Relaxed structures from a DFT study of an adatom of Ti on free-standing monolayer 1T-ZrS2

They can include metastable forms and reference structures, such as a clean host or a free molecule. Learned potentials proposed many of the starting structures, and made any amorphous part.

A slab (S72TiZr36, charge +2, net moment 2 μB), relaxed in rev-vdW-DF2:
109
Lattice="21.9866 0 0 -10.9933 19.041 0 0 0 19" pbc="T T F"
S 20.128 1.043 7.562
S 1.867 1.106 7.607
S 16.466 1.062 7.602
S 0.058 4.237 7.607
S 14.601 4.242 7.649
S 18.28 4.224 7.576
S -1.83 7.391 7.619
S 16.463 7.387 7.638
S -3.672 10.569 7.605
S 0.017 10.571 7.626
S 14.629 10.561 7.637
S -5.508 13.749 7.605
S 9.142 13.696 7.649
S 12.797 13.737 7.638
S -1.825 13.756 7.613
S 1.847 13.751 7.641
S -7.34 16.934 7.619
S -3.661 16.944 7.626
S 0.007 16.939 7.641
S 3.669 16.928 7.641
S 7.32 16.902 7.602
S 10.965 16.892 7.576
S 5.506 1.098 7.682
S 9.162 1.087 7.686
S 12.817 1.083 7.677
S 10.983 4.24 7.73
S 3.711 4.258 7.693
S 1.871 7.393 7.682
S 12.798 7.39 7.704
S 3.69 10.564 7.686
S 7.332 10.564 7.73
S 10.967 10.562 7.704
S 5.514 13.731 7.677
S 7.325 4.247 7.75
S 5.508 7.393 7.75
S 9.15 7.398 7.759
Zr -1.829 3.248 8.864
Zr -10.926 19.006 8.862
Zr 16.381 3.218 9.013
Zr -1.835 9.536 9.048
Zr 9.145 15.75 9.012
Zr -5.485 15.857 9.048
Zr 7.283 19.014 8.97
Zr 1.95 3.241 9.071
Zr -3.681 6.382 9.078
Zr 0.001 6.39 9.087
Zr 14.64 6.378 9.149
Zr -5.502 9.531 9.064
Zr 1.83 9.535 9.103
Zr 12.818 9.516 9.132
Zr -7.322 12.684 9.063
Zr -3.662 12.695 9.051
Zr -0.005 12.698 9.074
Zr 3.65 12.692 9.111
Zr 11.012 12.663 9.149
Zr -9.138 15.835 9.078
Zr 5.477 15.848 9.089
Zr -1.831 15.861 9.074
Zr 1.825 15.863 9.09
Zr -7.29 19.02 9.088
Zr -3.652 19.031 9.103
Zr -0.008 19.029 9.111
Zr 3.639 19.034 9.089
Zr 5.542 3.169 9.211
Zr 9.162 3.176 9.181
Zr 12.783 3.168 9.181
Zr 3.683 6.388 9.211
Zr 7.337 6.351 9.233
Zr 10.986 6.351 9.205
Zr 5.5 9.519 9.181
Zr 9.161 9.512 9.205
Zr 7.303 12.659 9.181
S -1.84 5.222 10.474
S 16.508 5.264 10.528
S -3.66 8.457 10.519
S -0.026 8.46 10.539
S -5.491 11.639 10.514
S -1.843 11.63 10.511
S -7.331 14.815 10.519
S -3.674 14.803 10.511
S -0.006 14.806 10.532
S 10.98 14.837 10.528
S -9.223 18.01 10.473
S -5.512 17.961 10.539
S 5.543 18.01 10.521
S -0.039 2.092 10.554
S 3.622 2.094 10.572
S 7.332 2.076 10.624
S 10.999 2.085 10.615
S 14.703 2.114 10.556
S 18.322 2.155 10.553
S 1.792 5.263 10.572
S 12.85 5.284 10.619
S 3.632 8.485 10.624
S 11.017 8.476 10.634
S 14.683 8.478 10.571
S 1.813 11.644 10.553
S 12.852 11.65 10.571
S 5.473 11.656 10.615
S 9.169 11.659 10.619
S 3.667 14.825 10.554
S 7.351 14.85 10.556
S -1.835 17.962 10.553
S 1.847 17.978 10.554
S 9.195 17.964 10.553
S 5.481 5.28 10.658
S 9.17 5.273 10.659
S 7.32 8.478 10.659
Ti 20.115 1.035 11.438

A slab (S72TiZr36, charge +1, net moment 3 μB), relaxed in rev-vdW-DF2:
109
Lattice="21.9866 0 0 -10.9933 19.041 0 0 0 19" pbc="T T F"
S 1.849 1.069 7.596
S 5.499 1.075 7.645
S 9.161 1.072 7.647
S 12.823 1.075 7.645
S 16.473 1.068 7.596
S 20.154 1.057 7.579
S 0.018 4.24 7.596
S 3.685 4.243 7.64
S 14.637 4.243 7.64
S 18.304 4.24 7.596
S -1.832 7.397 7.626
S 1.848 7.397 7.645
S 16.474 7.397 7.645
S -3.67 10.572 7.625
S 0.006 10.572 7.625
S 3.677 10.571 7.647
S 14.645 10.571 7.647
S -5.504 13.749 7.625
S 1.84 13.749 7.626
S 5.511 13.741 7.646
S 9.161 13.728 7.641
S 12.811 13.741 7.645
S -1.832 13.751 7.619
S -7.335 16.928 7.626
S -3.667 16.933 7.625
S 0.002 16.933 7.625
S 3.67 16.928 7.626
S 7.33 16.904 7.597
S 10.991 16.904 7.597
S 7.328 4.241 7.678
S 10.994 4.241 7.678
S 5.504 7.399 7.678
S 9.161 7.404 7.696
S 12.817 7.398 7.678
S 7.338 10.574 7.679
S 10.984 10.574 7.678
Zr -1.832 3.212 8.965
Zr 1.889 3.206 9.035
Zr 16.432 3.206 9.035
Zr 9.161 15.8 9.038
Zr -10.959 19.021 8.965
Zr 7.295 19.021 8.965
Zr 5.515 3.169 9.133
Zr 9.161 3.176 9.119
Zr 12.807 3.169 9.132
Zr 7.332 6.348 9.148
Zr 10.99 6.348 9.148
Zr -3.67 6.361 9.078
Zr 0.005 6.362 9.078
Zr 3.67 6.364 9.133
Zr 14.652 6.364 9.133
Zr -5.497 9.526 9.086
Zr -1.832 9.525 9.07
Zr 1.832 9.526 9.086
Zr 5.499 9.518 9.119
Zr 9.161 9.517 9.149
Zr 12.823 9.518 9.118
Zr -7.324 12.69 9.086
Zr -3.663 12.695 9.071
Zr -0.002 12.694 9.071
Zr 3.659 12.691 9.086
Zr 7.316 12.679 9.133
Zr 11.006 12.679 9.133
Zr -9.151 15.855 9.078
Zr -5.492 15.865 9.071
Zr -1.832 15.865 9.071
Zr 1.827 15.864 9.071
Zr 5.486 15.855 9.079
Zr -7.313 19.037 9.078
Zr -3.66 19.038 9.086
Zr -0.005 19.038 9.086
Zr 3.648 19.037 9.078
S 3.641 2.111 10.54
S 14.681 2.111 10.54
S -1.832 5.245 10.511
S 1.817 5.271 10.54
S 16.505 5.271 10.54
S -3.657 8.456 10.533
S -0.008 8.456 10.533
S -5.49 11.64 10.535
S -1.833 11.635 10.524
S 1.825 11.64 10.536
S -7.33 14.819 10.533
S -3.665 14.81 10.524
S 0 14.81 10.524
S 3.665 14.819 10.533
S 7.336 14.831 10.542
S 10.986 14.831 10.541
S -9.198 18.004 10.511
S -5.506 17.979 10.533
S -1.832 17.974 10.536
S 1.841 17.979 10.533
S 5.533 18.004 10.511
S 0.028 2.131 10.566
S 7.329 2.097 10.568
S 10.993 2.098 10.568
S 18.294 2.131 10.566
S 5.485 5.282 10.584
S 9.161 5.277 10.592
S 12.837 5.282 10.584
S 3.649 8.471 10.568
S 7.319 8.468 10.592
S 11.003 8.468 10.592
S 14.673 8.471 10.567
S 5.481 11.644 10.568
S 9.161 11.648 10.584
S 12.841 11.644 10.568
S 9.161 17.95 10.567
Ti 20.154 1.058 11.421

A slab (S72TiZr36, net moment 2 μB), relaxed in rev-vdW-DF2:
109
Lattice="21.9866 0 0 -10.9933 19.041 0 0 0 19" pbc="T T F"
S 1.857 1.044 7.609
S 16.476 1.073 7.638
S 20.167 1.05 7.582
S 0.014 4.234 7.614
S 3.677 4.219 7.638
S 18.302 4.237 7.638
S 1.835 7.395 7.646
S 3.668 10.576 7.645
S 9.178 13.748 7.638
S 5.507 13.755 7.646
S 7.334 16.912 7.614
S 11.018 16.911 7.609
S 5.505 1.059 7.666
S 9.163 1.062 7.683
S 12.827 1.074 7.687
S 7.335 4.229 7.68
S 11.002 4.234 7.704
S 14.643 4.24 7.682
S -1.837 7.396 7.659
S 5.505 7.394 7.662
S 9.171 7.399 7.692
S 12.828 7.396 7.704
S 16.477 7.396 7.687
S -3.67 10.575 7.669
S 0.001 10.574 7.654
S 7.343 10.576 7.662
S 10.998 10.574 7.68
S 14.655 10.574 7.683
S 12.828 13.744 7.666
S -5.499 13.753 7.675
S -1.834 13.753 7.665
S 1.836 13.753 7.654
S -7.321 16.921 7.656
S -3.666 16.927 7.675
S 0 16.932 7.669
S 3.669 16.933 7.659
Zr -1.831 3.193 8.998
Zr 7.313 19.03 8.998
Zr 3.642 0.004 9.09
Zr 7.317 -0.001 9.13
Zr 21.97 0.01 9.067
Zr 1.85 3.155 9.063
Zr 5.488 3.167 9.124
Zr 9.149 3.176 9.14
Zr 16.436 3.205 9.083
Zr 0.013 6.341 9.107
Zr 3.655 6.335 9.112
Zr 7.319 6.349 9.132
Zr -3.66 6.359 9.12
Zr -5.497 9.529 9.126
Zr -1.823 9.519 9.106
Zr 1.844 9.513 9.104
Zr 5.5 9.519 9.099
Zr 9.155 9.528 9.132
Zr 12.817 9.529 9.14
Zr -7.333 12.705 9.13
Zr -3.664 12.696 9.12
Zr 0.007 12.69 9.107
Zr 3.677 12.687 9.104
Zr 7.335 12.708 9.112
Zr 10.995 12.704 9.124
Zr -5.504 15.872 9.131
Zr -1.834 15.866 9.12
Zr 1.838 15.86 9.106
Zr 5.509 15.86 9.107
Zr 9.187 15.861 9.062
Zr 12.811 15.886 9.09
Zr -0.008 19.037 9.126
Zr 3.657 19.032 9.119
Zr 12.805 3.169 9.17
Zr 10.984 6.352 9.16
Zr 14.652 6.367 9.17
S -1.826 5.242 10.544
S 5.541 18.001 10.544
S 3.644 2.113 10.566
S 7.32 2.112 10.586
S 10.988 2.103 10.601
S 14.682 2.111 10.583
S 18.31 2.123 10.61
S 0.039 2.163 10.608
S 1.83 5.282 10.552
S 5.483 5.284 10.576
S 9.151 5.287 10.598
S 12.828 5.288 10.613
S 16.506 5.271 10.583
S -3.653 8.454 10.572
S 0.003 8.453 10.556
S 3.663 8.463 10.558
S 7.319 8.469 10.578
S 10.99 8.473 10.598
S 14.666 8.474 10.601
S -5.492 11.637 10.579
S -1.824 11.63 10.562
S 1.838 11.633 10.554
S 5.496 11.637 10.557
S 12.824 11.646 10.586
S 9.159 11.65 10.576
S -7.343 14.821 10.57
S -3.662 14.808 10.575
S 0.009 14.806 10.562
S 3.675 14.812 10.556
S 7.334 14.815 10.552
S 10.986 14.829 10.565
S 9.14 17.926 10.608
S -9.195 18.003 10.561
S -5.513 17.99 10.57
S -1.831 17.979 10.579
S 1.845 17.977 10.571
Ti 20.185 1.04 11.418

A slab (S72TiZr36, charge -1, net moment 1 μB), relaxed in rev-vdW-DF2:
109
Lattice="21.9866 0 0 -10.9933 19.041 0 0 0 19" pbc="T T F"
S 11.012 16.936 7.56
S 1.825 1.066 7.651
S 5.493 1.056 7.669
S 9.162 1.057 7.696
S 12.837 1.061 7.715
S 16.5 1.064 7.706
S 20.145 1.072 7.683
S -0.003 4.233 7.715
S 3.654 4.231 7.699
S 7.328 4.232 7.696
S 11 4.235 7.715
S 14.665 4.231 7.728
S 18.32 4.232 7.728
S -1.831 7.403 7.738
S 1.825 7.403 7.728
S 5.491 7.409 7.709
S 9.169 7.413 7.714
S 12.83 7.411 7.727
S 16.495 7.407 7.736
S -3.665 10.581 7.738
S -0.003 10.577 7.733
S 3.664 10.58 7.723
S 7.335 10.585 7.714
S 11.004 10.583 7.704
S 14.658 10.577 7.727
S -5.496 13.748 7.715
S -1.837 13.747 7.728
S 9.171 13.74 7.68
S 12.834 13.737 7.682
S 1.833 13.751 7.723
S 5.504 13.756 7.718
S -7.325 16.914 7.652
S -3.67 16.917 7.699
S 0.001 16.918 7.71
S 3.673 16.928 7.715
S 7.323 16.941 7.682
Zr 10.987 0 9.148
Zr 18.335 0.011 9.141
Zr 1.825 3.123 9.146
Zr 5.473 3.151 9.139
Zr 9.149 3.167 9.148
Zr 7.326 6.342 9.148
Zr 11.01 12.702 9.139
Zr -5.544 15.885 9.146
Zr 9.202 15.892 9.053
Zr 12.763 15.899 9.122
Zr -7.364 19.019 9.096
Zr -3.696 19.032 9.139
Zr 10.99 18.971 9.119
Zr -1.813 3.139 9.156
Zr 12.826 3.169 9.169
Zr 16.502 3.168 9.183
Zr -3.658 6.337 9.188
Zr 0.005 6.329 9.193
Zr 3.663 6.329 9.171
Zr 14.658 6.348 9.177
Zr 10.989 6.35 9.168
Zr -5.502 9.53 9.188
Zr -1.835 9.519 9.188
Zr 1.837 9.515 9.179
Zr 5.507 9.52 9.168
Zr 9.165 9.538 9.172
Zr 12.827 9.534 9.181
Zr -3.678 12.707 9.194
Zr -0.002 12.701 9.18
Zr 3.672 12.699 9.175
Zr 7.347 12.713 9.171
Zr 14.636 12.727 9.156
Zr -1.849 15.875 9.171
Zr 1.837 15.876 9.169
Zr 5.523 15.873 9.171
Zr 3.68 19.035 9.174
S 0.003 2.065 10.616
S 3.665 2.105 10.601
S 7.317 2.109 10.597
S 10.985 2.112 10.611
S 14.66 2.111 10.629
S 18.334 2.104 10.632
S -1.829 5.27 10.63
S 1.839 5.265 10.619
S 5.499 5.28 10.606
S 9.154 5.284 10.611
S 12.822 5.288 10.626
S 16.491 5.286 10.638
S -3.665 8.462 10.64
S 0.005 8.46 10.636
S 3.671 8.458 10.622
S 7.329 8.458 10.616
S 10.991 8.467 10.627
S 14.655 8.465 10.638
S -5.512 11.649 10.63
S -1.832 11.641 10.637
S 1.838 11.639 10.628
S 5.508 11.643 10.62
S 9.162 11.641 10.62
S 12.82 11.652 10.631
S -7.371 14.837 10.617
S -3.682 14.827 10.619
S 0 14.818 10.623
S 3.676 14.816 10.621
S 7.379 14.839 10.602
S -5.506 17.989 10.601
S -1.839 17.99 10.606
S 1.828 17.985 10.618
S 5.502 17.981 10.621
S 10.971 14.761 10.693
S -9.092 18.024 10.67
S 9.109 17.988 10.694
Ti 11.015 16.937 11.44

A slab (S72TiZr36, charge -2), relaxed in rev-vdW-DF2:
109
Lattice="21.9866 0 0 -10.9933 19.041 0 0 0 19" pbc="T T F"
S 10.995 16.925 7.565
S 5.483 1.049 7.673
S 9.155 1.049 7.688
S 12.831 1.049 7.688
S 16.503 1.049 7.67
S 1.829 1.071 7.661
S 20.158 1.071 7.66
S -0.001 4.236 7.723
S 3.652 4.233 7.707
S 7.318 4.23 7.688
S 10.993 4.231 7.681
S 14.667 4.23 7.687
S 18.336 4.233 7.707
S -1.825 7.407 7.746
S 1.824 7.407 7.745
S 5.481 7.413 7.715
S 9.157 7.413 7.688
S 12.83 7.413 7.688
S 16.505 7.414 7.717
S -3.66 10.584 7.747
S 3.658 10.584 7.745
S 7.321 10.589 7.708
S 10.993 10.593 7.672
S 14.667 10.589 7.71
S -5.493 13.748 7.727
S -1.835 13.743 7.748
S 1.834 13.743 7.746
S 5.493 13.749 7.725
S 9.147 13.746 7.661
S 12.84 13.747 7.664
S -7.319 16.915 7.663
S -3.67 16.912 7.71
S -0.001 16.907 7.716
S 3.669 16.912 7.708
S 7.318 16.914 7.66
S 0 10.578 7.756
Zr 10.993 -0.001 9.139
Zr 5.468 3.143 9.14
Zr 16.519 3.143 9.136
Zr 9.15 3.167 9.124
Zr 12.836 3.167 9.126
Zr 7.329 6.347 9.14
Zr 14.658 6.347 9.14
Zr 10.993 6.359 9.125
Zr 9.173 9.56 9.14
Zr 12.813 9.56 9.139
Zr 10.993 12.76 9.122
Zr 9.233 15.908 9.129
Zr 12.753 15.908 9.134
Zr -7.386 19.007 9.121
Zr -3.705 19.031 9.141
Zr 3.704 19.031 9.139
Zr 7.385 19.008 9.118
Zr 10.993 18.958 9.132
Zr 1.818 3.116 9.156
Zr 20.168 3.116 9.158
Zr 0 6.322 9.206
Zr 3.664 6.328 9.183
Zr 18.322 6.328 9.184
Zr -1.839 9.516 9.203
Zr 1.839 9.516 9.205
Zr 5.513 9.53 9.182
Zr 16.473 9.53 9.186
Zr -3.686 12.706 9.211
Zr -0.001 12.702 9.205
Zr 3.686 12.706 9.208
Zr 7.371 12.734 9.16
Zr 14.614 12.734 9.162
Zr -5.554 15.883 9.159
Zr -1.849 15.877 9.185
Zr 1.849 15.877 9.183
Zr 5.553 15.884 9.159
S 0 2.07 10.626
S 3.665 2.108 10.614
S 7.324 2.113 10.593
S 10.993 2.121 10.587
S 14.663 2.112 10.591
S 18.32 2.107 10.612
S -1.838 5.265 10.632
S 1.838 5.265 10.631
S 5.507 5.278 10.607
S 9.166 5.286 10.587
S 12.82 5.286 10.587
S 16.479 5.277 10.607
S -3.676 8.455 10.641
S 3.676 8.456 10.639
S 7.343 8.458 10.607
S 10.993 8.468 10.593
S 14.642 8.458 10.608
S -5.52 11.642 10.636
S 5.52 11.642 10.633
S 9.169 11.638 10.615
S 12.817 11.638 10.616
S -7.368 14.832 10.63
S -3.682 14.827 10.635
S 0 14.823 10.641
S 3.682 14.826 10.633
S 7.369 14.832 10.627
S -5.504 17.988 10.615
S -1.836 17.998 10.608
S 1.836 17.998 10.607
S 5.503 17.989 10.613
S 0 8.456 10.654
S -1.837 11.638 10.655
S 1.837 11.638 10.655
S 10.992 14.747 10.694
S -9.108 18.014 10.695
S 9.107 18.013 10.692
Ti 10.992 16.925 11.435
